Relaxed point defects in BN (P63mc)

Each is one defect in a periodic cell, named by the atoms that it adds and removes. Nearby atoms may have rearranged, and its site needn't be the most stable one. Unless it was free, the lattice is the bulk crystal's, which may come from another functional.

C in place of one N atom (B64CN63, charge +1, atomic moments summing to 1.6 μB), loosely relaxed in r2SCAN+rVV10:
128
Lattice="2.5419 -4.4027 8.4097 -2.5419 4.4027 8.4097 -6.3547 -6.604 4.2049" pbc="T T T"
N -1.263 -0.718 1.562
N -3.814 -3.671 3.671
N -2.543 -1.468 3.672
N 0 -1.465 3.671
N -1.282 0.736 3.679
B -2.544 -2.938 4.203
B -0.004 -2.935 4.201
B -1.271 -0.74 4.208
C -6.32 -5.136 5.73
N -3.796 -5.136 5.773
N -5.084 -2.949 5.775
N -2.542 -2.936 5.775
N -0.003 -2.934 5.769
N -3.814 -0.739 5.775
N -1.271 -0.735 5.775
N -2.544 1.466 5.778
B -5.037 -5.878 6.327
B -3.803 -3.674 6.311
B -1.268 -3.671 6.305
B -2.539 -1.472 6.308
B 0.003 -1.471 6.307
B -1.27 0.729 6.308
N -5.072 -5.872 7.888
N -2.538 -5.871 7.877
N -6.359 -3.658 7.894
N -3.813 -3.671 7.88
N -1.27 -3.67 7.877
N 1.263 -3.677 7.853
N -5.085 -1.469 7.877
N -2.542 -1.469 7.878
N -0.001 -1.47 7.878
N -3.813 0.732 7.878
N -1.271 0.732 7.877
N -2.542 2.935 7.876
B -5.084 -7.342 8.411
B -6.353 -5.138 8.419
B -3.809 -5.135 8.417
B -1.271 -5.135 8.408
B -5.084 -2.934 8.418
B -2.544 -2.934 8.409
B -0.001 -2.936 8.403
B -3.814 -0.733 8.408
B -1.274 -0.734 8.408
B -2.544 1.469 8.407
N -5.087 -7.339 9.978
N -2.541 -7.337 9.977
N -6.355 -5.14 9.979
N -3.812 -5.136 9.985
N -1.271 -5.135 9.981
N -7.628 -2.938 9.978
N -5.082 -2.935 9.982
N -2.544 -2.935 9.981
N -0.012 -2.931 9.979
N -6.351 -0.732 9.974
N -3.813 -0.733 9.979
N -1.276 -0.732 9.979
N -5.08 1.472 9.978
N -2.543 1.473 9.978
B -3.808 -8.075 10.5
B -5.079 -5.875 10.515
B -2.541 -5.876 10.514
B -0.008 -5.872 10.517
B -6.351 -3.673 10.512
B -3.812 -3.671 10.516
B -1.285 -3.674 10.517
B 1.204 -3.67 10.544
B -5.079 -1.469 10.511
B -2.542 -1.468 10.512
B -0.01 -1.464 10.515
B -3.809 0.733 10.511
B -1.271 0.734 10.51
B -2.534 2.938 10.512
N -3.815 -8.065 12.069
N -5.084 -5.874 12.083
N -2.543 -5.874 12.085
N -6.353 -3.673 12.08
N -3.814 -3.672 12.084
N -1.275 -3.671 12.083
N -7.614 -1.479 12.056
N -5.083 -1.469 12.08
N -2.544 -1.469 12.082
N -0.004 -1.468 12.083
N -3.814 0.734 12.081
N -1.273 0.734 12.08
B -3.815 -9.57 12.588
B -5.085 -7.344 12.617
B -2.548 -7.346 12.613
B -6.358 -5.138 12.612
B -3.816 -5.139 12.615
B -1.275 -5.138 12.615
B -7.625 -2.934 12.607
B -5.086 -2.935 12.613
B -2.548 -2.934 12.615
B -0.012 -2.927 12.623
B -6.357 -0.736 12.608
B -3.815 -0.733 12.612
B -1.277 -0.733 12.612
N -5.095 -7.337 14.188
N -6.357 -5.136 14.183
N -3.814 -5.139 14.185
N -7.619 -2.936 14.18
N -5.081 -2.935 14.184
N -2.542 -2.936 14.184
N -3.81 -0.734 14.183
N -1.272 -0.735 14.179
B -5.083 -5.867 14.721
B -2.544 -5.868 14.724
B -6.34 -3.675 14.718
B -3.806 -3.672 14.717
B -1.271 -3.672 14.719
B -5.067 -1.474 14.719
B -2.536 -1.471 14.715
B 0.002 -1.469 14.716
B -1.273 0.729 14.706
B -3.832 -8.049 14.774
N -5.085 -5.87 16.286
N -6.353 -3.669 16.284
N -3.812 -3.67 16.286
N -2.54 -1.469 16.287
B -5.092 -7.335 16.828
B -6.36 -5.137 16.816
B -3.815 -5.134 16.818
B -5.084 -2.935 16.816
B -2.543 -2.934 16.816
B -1.273 -0.731 16.808
N -6.355 -5.137 18.383
B -5.074 -5.876 18.911
B -3.81 -3.67 18.92

C in place of one N atom (B126CN125, charge -1), relaxed in r2SCAN+rVV10:
252
Lattice="-11.4385 -2.2013 4.2049 -3.8128 -11.0067 -4.2049 7.6257 -8.8053 4.2049" pbc="T T T"
N -1.268 -13.949 -2.633
N -5.096 -11.758 -2.632
N -2.529 -11.758 -2.633
N -7.629 -11.743 -2.635
C -3.813 -9.538 -2.629
N -2.533 -7.317 -2.632
B -6.351 -12.477 -2.108
B -3.812 -12.466 -2.11
B -1.273 -12.476 -2.108
B -5.072 -10.266 -2.105
B -2.553 -10.265 -2.104
B -3.813 -8.084 -2.104
N -1.274 -16.877 -0.53
N 1.269 -16.877 -0.531
N -7.626 -14.677 -0.53
N -5.085 -14.674 -0.53
N -2.543 -14.674 -0.53
N -0.001 -14.675 -0.53
N -11.434 -12.476 -0.532
N -8.895 -12.476 -0.531
N -6.356 -12.477 -0.528
N -3.813 -12.472 -0.528
N -1.27 -12.476 -0.528
N 1.27 -12.472 -0.531
N -10.168 -10.274 -0.53
N -7.629 -10.275 -0.528
N -5.094 -10.279 -0.51
N -2.533 -10.278 -0.51
N 0.002 -10.273 -0.528
N -6.354 -8.073 -0.528
N -3.814 -8.061 -0.51
N -1.274 -8.072 -0.528
N -5.086 -5.869 -0.528
N -2.543 -5.868 -0.528
N -0.002 -5.871 -0.53
N -1.273 -3.669 -0.53
B 1.275 -18.349 0.003
B -5.085 -16.14 -0.002
B -2.543 -16.141 -0.003
B 0.002 -16.144 -0.002
B 2.547 -16.145 0.002
B -11.439 -13.942 -0.003
B -8.896 -13.942 -0.002
B -6.355 -13.939 -0.003
B -3.814 -13.936 -0.003
B -1.271 -13.939 -0.003
B 1.271 -13.94 -0.003
B -12.715 -11.745 0.002
B -10.167 -11.742 -0.003
B -7.624 -11.74 -0.003
B -5.085 -11.735 0
B -2.541 -11.734 0
B -0.002 -11.739 -0.003
B -8.896 -9.541 -0.003
B -6.351 -9.544 0
B -3.814 -9.539 -0.006
B -1.277 -9.542 0
B 1.268 -9.54 -0.002
B -7.621 -7.341 -0.004
B -5.079 -7.341 0
B -2.549 -7.34 0
B -0.007 -7.341 -0.004
B -3.815 -5.139 -0.003
B -1.275 -5.137 -0.003
B -2.545 -2.936 -0.003
B -0.002 -2.932 -0.002
N -6.352 -18.34 1.572
N -3.813 -18.342 1.574
N -1.279 -18.343 1.571
N 1.25 -18.346 1.573
N -10.168 -16.142 1.572
N -7.625 -16.141 1.573
N -5.083 -16.14 1.573
N -2.543 -16.141 1.572
N -0.004 -16.14 1.572
N 2.533 -16.123 1.572
N -11.434 -13.943 1.57
N -8.894 -13.94 1.573
N -6.354 -13.94 1.574
N -3.812 -13.939 1.574
N -1.272 -13.939 1.573
N 1.265 -13.934 1.571
N 3.812 -13.937 1.57
N -12.687 -11.742 1.572
N -10.158 -11.739 1.571
N -7.622 -11.739 1.574
N -5.082 -11.741 1.581
N -2.542 -11.741 1.58
N -0.002 -11.737 1.574
N 2.54 -11.739 1.572
N -11.434 -9.537 1.572
N -8.894 -9.539 1.573
N -6.355 -9.538 1.58
N -3.813 -9.539 1.582
N -1.271 -9.537 1.58
N 1.27 -9.539 1.574
N 3.811 -9.539 1.573
N -10.165 -7.337 1.572
N -7.624 -7.339 1.574
N -5.085 -7.338 1.58
N -2.541 -7.337 1.58
N -0.002 -7.338 1.574
N 2.539 -7.338 1.573
N -8.894 -5.138 1.572
N -6.354 -5.137 1.574
N -3.814 -5.139 1.574
N -1.272 -5.138 1.573
N 1.27 -5.138 1.572
N -5.084 -2.937 1.572
N -2.546 -2.944 1.571
N 0 -2.939 1.572
B -5.085 -19.077 2.104
B -2.542 -19.077 2.1
B 0 -19.074 2.097
B -11.439 -16.877 2.1
B -8.897 -16.875 2.102
B -6.354 -16.875 2.102
B -3.813 -16.875 2.101
B -1.27 -16.876 2.099
B 1.277 -16.881 2.095
B -10.169 -14.673 2.099
B -7.625 -14.674 2.1
B -5.083 -14.673 2.101
B -2.542 -14.674 2.1
B -0.001 -14.675 2.099
B 2.537 -14.676 2.097
B 5.087 -14.676 2.097
B -11.437 -12.469 2.097
B -8.894 -12.471 2.099
B -6.352 -12.472 2.102
B -3.812 -12.472 2.104
B -1.273 -12.472 2.102
B 1.267 -12.473 2.099
B 3.812 -12.476 2.099
B -12.716 -10.276 2.095
B -10.167 -10.272 2.099
B -7.623 -10.271 2.102
B -5.082 -10.271 2.106
B -2.544 -10.271 2.106
B -0.003 -10.271 2.102
B 2.541 -10.272 2.1
B -11.438 -8.072 2.099
B -8.895 -8.072 2.1
B -6.354 -8.073 2.104
B -3.813 -8.073 2.106
B -1.273 -8.071 2.104
B 1.268 -8.071 2.101
B 3.811 -8.071 2.102
B -10.166 -5.87 2.101
B -7.624 -5.872 2.101
B -5.083 -5.873 2.102
B -2.542 -5.873 2.102
B -0.001 -5.871 2.1
B 2.541 -5.871 2.101
B -6.354 -3.67 2.1
B -3.812 -3.672 2.099
B -1.27 -3.669 2.099
B 1.27 -3.668 2.099
B -5.081 -1.467 2.099
N -6.345 -21.285 3.658
N -7.627 -19.067 3.658
N -5.084 -19.077 3.674
N -8.899 -16.872 3.673
N -6.354 -16.872 3.674
N -3.813 -16.876 3.675
N -1.271 -16.878 3.675
N -7.627 -14.672 3.674
N -5.083 -14.673 3.675
N -2.542 -14.676 3.676
N 0 -14.677 3.675
N -8.897 -12.473 3.675
N -6.356 -12.474 3.677
N -3.813 -12.474 3.679
N -1.271 -12.476 3.677
N 1.269 -12.474 3.675
N 3.809 -12.476 3.674
N -10.17 -10.274 3.675
N -7.628 -10.274 3.678
N -5.086 -10.274 3.681
N -2.542 -10.274 3.681
N -0.002 -10.274 3.677
N 2.538 -10.275 3.674
N 5.079 -10.277 3.673
N -8.898 -8.072 3.676
N -6.356 -8.073 3.678
N -3.814 -8.07 3.681
N -1.272 -8.071 3.678
N 1.266 -8.072 3.675
N 3.807 -8.073 3.674
N 6.344 -8.078 3.658
N -10.168 -5.872 3.675
N -7.625 -5.873 3.675
N -5.084 -5.871 3.677
N -2.543 -5.869 3.677
N -0.002 -5.87 3.676
N -11.439 -3.671 3.674
N -8.894 -3.673 3.674
N -6.353 -3.671 3.674
B -7.627 -20.546 4.22
B -6.362 -18.347 4.207
B -3.816 -18.347 4.203
B -7.627 -16.143 4.202
B -5.085 -16.142 4.203
B -2.541 -16.145 4.202
B -8.898 -13.941 4.202
B -6.356 -13.941 4.203
B -3.812 -13.941 4.205
B -1.269 -13.944 4.203
B 1.272 -13.944 4.202
B -7.627 -11.741 4.205
B -5.084 -11.741 4.208
B -2.542 -11.741 4.207
B -0.001 -11.741 4.205
B 2.54 -11.742 4.202
B -8.9 -9.541 4.203
B -6.356 -9.54 4.208
B -3.814 -9.539 4.21
B -1.272 -9.538 4.208
B 1.269 -9.54 4.204
B 3.812 -9.54 4.202
B 6.353 -9.533 4.207
B -10.171 -7.339 4.202
B -7.626 -7.34 4.205
B -5.085 -7.338 4.207
B -2.543 -7.337 4.207
B -0.003 -7.337 4.205
B 2.54 -7.339 4.203
B -8.896 -5.137 4.203
B -6.355 -5.137 4.204
B -3.814 -5.136 4.205
B -10.167 -2.929 4.207
N -5.078 -16.136 5.776
N -6.355 -13.942 5.777
N -3.811 -13.942 5.779
N -5.084 -11.745 5.777
N -2.539 -11.744 5.777
N 0.001 -11.741 5.778
N -6.359 -9.539 5.777
N -3.813 -9.539 5.778
N -1.266 -9.537 5.777
N 1.272 -9.539 5.777
N -7.627 -7.339 5.779
N -5.087 -7.334 5.777
B -5.083 -14.675 6.305
B -6.355 -12.475 6.307
B -3.812 -12.473 6.309
B -1.27 -12.475 6.307
B -5.087 -10.275 6.31
B -2.538 -10.274 6.31
B 0.001 -10.272 6.307
B -6.354 -8.072 6.309
B -3.813 -8.067 6.31

C in place of one N atom (B126CN125, atomic moments summing to 0.8 μB), loosely relaxed in r2SCAN+rVV10:
252
Lattice="-11.4385 -2.2013 4.2049 -3.8128 -11.0067 -4.2049 7.6257 -8.8053 4.2049" pbc="T T T"
C -3.816 -9.506 -2.652
N -1.269 -13.95 -2.631
N -5.087 -11.759 -2.626
N -2.535 -11.761 -2.628
N -7.622 -11.742 -2.631
N -2.536 -7.316 -2.632
B -6.356 -12.487 -2.099
B -3.812 -12.489 -2.1
B -1.266 -12.489 -2.099
B -5.079 -10.314 -2.072
B -2.539 -10.318 -2.074
B -3.815 -8.063 -2.094
N -1.27 -16.879 -0.529
N 1.272 -16.878 -0.531
N -7.627 -14.677 -0.527
N -5.084 -14.678 -0.526
N -2.541 -14.679 -0.527
N 0.001 -14.678 -0.528
N -11.438 -12.475 -0.529
N -8.897 -12.475 -0.528
N -6.356 -12.479 -0.525
N -3.813 -12.481 -0.525
N -1.27 -12.48 -0.526
N 1.27 -12.473 -0.529
N -10.167 -10.274 -0.529
N -7.625 -10.276 -0.528
N -5.089 -10.287 -0.513
N -2.538 -10.287 -0.515
N -0.002 -10.275 -0.529
N -6.352 -8.074 -0.527
N -3.814 -8.063 -0.51
N -1.275 -8.074 -0.528
N -5.085 -5.868 -0.526
N -2.543 -5.868 -0.526
N -0.002 -5.872 -0.528
N -1.272 -3.669 -0.527
B 1.281 -18.345 -0.002
B -5.084 -16.145 0
B -2.54 -16.146 0
B 0.004 -16.146 -0.001
B 2.546 -16.14 -0.002
B -11.44 -13.943 -0.002
B -8.897 -13.943 0
B -6.355 -13.944 0.002
B -3.812 -13.946 0.002
B -1.27 -13.946 0.001
B 1.271 -13.941 -0.001
B -12.717 -11.741 -0.003
B -10.169 -11.74 -0.002
B -7.624 -11.742 0.001
B -5.082 -11.746 0.011
B -2.543 -11.747 0.009
B -0.001 -11.742 0.001
B -8.896 -9.539 0
B -6.353 -9.539 0.005
B -3.813 -9.532 0.005
B -1.273 -9.538 0.003
B 1.27 -9.538 0
B -7.623 -7.339 0
B -5.081 -7.335 0.005
B -2.546 -7.336 0.005
B -0.004 -7.339 -0.001
B -3.814 -5.137 0
B -1.273 -5.137 0
B -2.542 -2.936 -0.001
B 0 -2.936 0
N -6.35 -18.341 1.57
N -3.808 -18.344 1.574
N -1.265 -18.344 1.573
N 1.28 -18.343 1.572
N -10.169 -16.142 1.574
N -7.626 -16.142 1.574
N -5.081 -16.143 1.574
N -2.54 -16.144 1.575
N 0.001 -16.143 1.574
N 2.533 -16.117 1.572
N -11.441 -13.943 1.573
N -8.897 -13.941 1.574
N -6.354 -13.943 1.576
N -3.811 -13.944 1.576
N -1.271 -13.942 1.575
N 1.267 -13.933 1.573
N 3.813 -13.934 1.573
N -12.719 -11.74 1.571
N -10.172 -11.74 1.573
N -7.627 -11.74 1.575
N -5.083 -11.744 1.581
N -2.542 -11.743 1.58
N -0.002 -11.737 1.574
N 2.541 -11.738 1.574
N -11.44 -9.54 1.573
N -8.897 -9.54 1.574
N -6.356 -9.539 1.577
N -3.812 -9.538 1.578
N -1.271 -9.538 1.576
N 1.271 -9.539 1.574
N 3.813 -9.539 1.574
N -10.167 -7.339 1.574
N -7.625 -7.339 1.575
N -5.085 -7.336 1.58
N -2.54 -7.336 1.579
N 0 -7.339 1.574
N 2.542 -7.339 1.574
N -8.895 -5.139 1.574
N -6.354 -5.136 1.575
N -3.813 -5.137 1.576
N -1.271 -5.139 1.575
N 1.271 -5.14 1.574
N -5.082 -2.936 1.574
N -2.543 -2.942 1.574
N 0.001 -2.944 1.575
B -5.083 -19.079 2.101
B -2.54 -19.081 2.103
B 0.003 -19.085 2.106
B -11.437 -16.881 2.103
B -8.897 -16.875 2.102
B -6.353 -16.875 2.102
B -3.812 -16.877 2.103
B -1.268 -16.877 2.102
B 1.281 -16.875 2.101
B -10.167 -14.677 2.103
B -7.625 -14.676 2.103
B -5.083 -14.676 2.103
B -2.54 -14.677 2.103
B 0.002 -14.675 2.101
B 2.539 -14.666 2.101
B 5.085 -14.669 2.101
B -11.44 -12.482 2.106
B -8.898 -12.476 2.103
B -6.355 -12.476 2.105
B -3.812 -12.477 2.107
B -1.27 -12.476 2.105
B 1.269 -12.471 2.101
B 3.813 -12.472 2.101
B -12.72 -10.272 2.101
B -10.17 -10.272 2.102
B -7.626 -10.273 2.104
B -5.083 -10.274 2.106
B -2.542 -10.274 2.106
B -0.001 -10.272 2.103
B 2.543 -10.272 2.102
B -11.44 -8.071 2.102
B -8.897 -8.072 2.102
B -6.355 -8.071 2.104
B -3.813 -8.071 2.106
B -1.271 -8.071 2.104
B 1.271 -8.072 2.102
B 3.814 -8.072 2.101
B -10.167 -5.871 2.103
B -7.625 -5.871 2.103
B -5.084 -5.87 2.104
B -2.542 -5.871 2.105
B 0 -5.872 2.102
B 2.543 -5.872 2.102
B -6.354 -3.669 2.103
B -3.813 -3.672 2.103
B -1.271 -3.674 2.103
B 1.272 -3.675 2.103
B -5.083 -1.47 2.103
N -6.347 -21.286 3.658
N -7.626 -19.064 3.653
N -5.085 -19.078 3.674
N -8.899 -16.872 3.674
N -6.354 -16.873 3.675
N -3.813 -16.878 3.677
N -1.269 -16.879 3.676
N -7.627 -14.673 3.676
N -5.083 -14.675 3.677
N -2.541 -14.678 3.677
N 0.002 -14.677 3.676
N -8.898 -12.474 3.676
N -6.356 -12.474 3.678
N -3.812 -12.476 3.678
N -1.27 -12.476 3.678
N 1.271 -12.474 3.676
N 3.812 -12.474 3.676
N -10.17 -10.274 3.676
N -7.627 -10.274 3.677
N -5.085 -10.274 3.678
N -2.541 -10.274 3.678
N 0.001 -10.273 3.677
N 2.542 -10.273 3.676
N 5.084 -10.274 3.677
N -8.898 -8.073 3.677
N -6.356 -8.073 3.677
N -3.813 -8.071 3.679
N -1.27 -8.072 3.677
N 1.271 -8.072 3.677
N 3.814 -8.072 3.676
N 6.349 -8.078 3.66
N -10.168 -5.873 3.677
N -7.626 -5.873 3.677
N -5.085 -5.87 3.678
N -2.542 -5.87 3.678
N 0.001 -5.872 3.677
N -11.438 -3.671 3.677
N -8.896 -3.672 3.677
N -6.355 -3.67 3.677
B -7.622 -20.532 4.199
B -6.359 -18.341 4.203
B -3.816 -18.346 4.204
B -7.627 -16.141 4.203
B -5.085 -16.142 4.204
B -2.541 -16.145 4.204
B -8.897 -13.941 4.205
B -6.355 -13.941 4.205
B -3.812 -13.943 4.205
B -1.269 -13.944 4.204
B 1.272 -13.942 4.205
B -7.625 -11.74 4.205
B -5.082 -11.741 4.206
B -2.541 -11.743 4.205
B 0.001 -11.741 4.204
B 2.542 -11.741 4.204
B -8.898 -9.54 4.204
B -6.355 -9.539 4.206
B -3.812 -9.539 4.207
B -1.27 -9.538 4.205
B 1.272 -9.539 4.204
B 3.815 -9.539 4.204
B 6.357 -9.536 4.207
B -10.169 -7.34 4.204
B -7.625 -7.34 4.205
B -5.085 -7.338 4.205
B -2.541 -7.337 4.205
B 0 -7.338 4.205
B 2.545 -7.339 4.203
B -8.897 -5.139 4.204
B -6.356 -5.138 4.205
B -3.813 -5.138 4.206
B -10.167 -2.932 4.205
N -5.08 -16.137 5.778
N -6.353 -13.941 5.779
N -3.811 -13.943 5.779
N -5.082 -11.744 5.777
N -2.539 -11.745 5.776
N 0.002 -11.741 5.778
N -6.356 -9.539 5.777
N -3.811 -9.539 5.775
N -1.266 -9.539 5.775
N 1.275 -9.54 5.778
N -7.626 -7.339 5.779
N -5.086 -7.334 5.775
B -5.082 -14.675 6.307
B -6.354 -12.475 6.307
B -3.811 -12.476 6.307
B -1.27 -12.477 6.307
B -5.084 -10.276 6.304
B -2.538 -10.277 6.302
B 0.001 -10.274 6.306
B -6.353 -8.072 6.306
B -3.812 -8.065 6.302
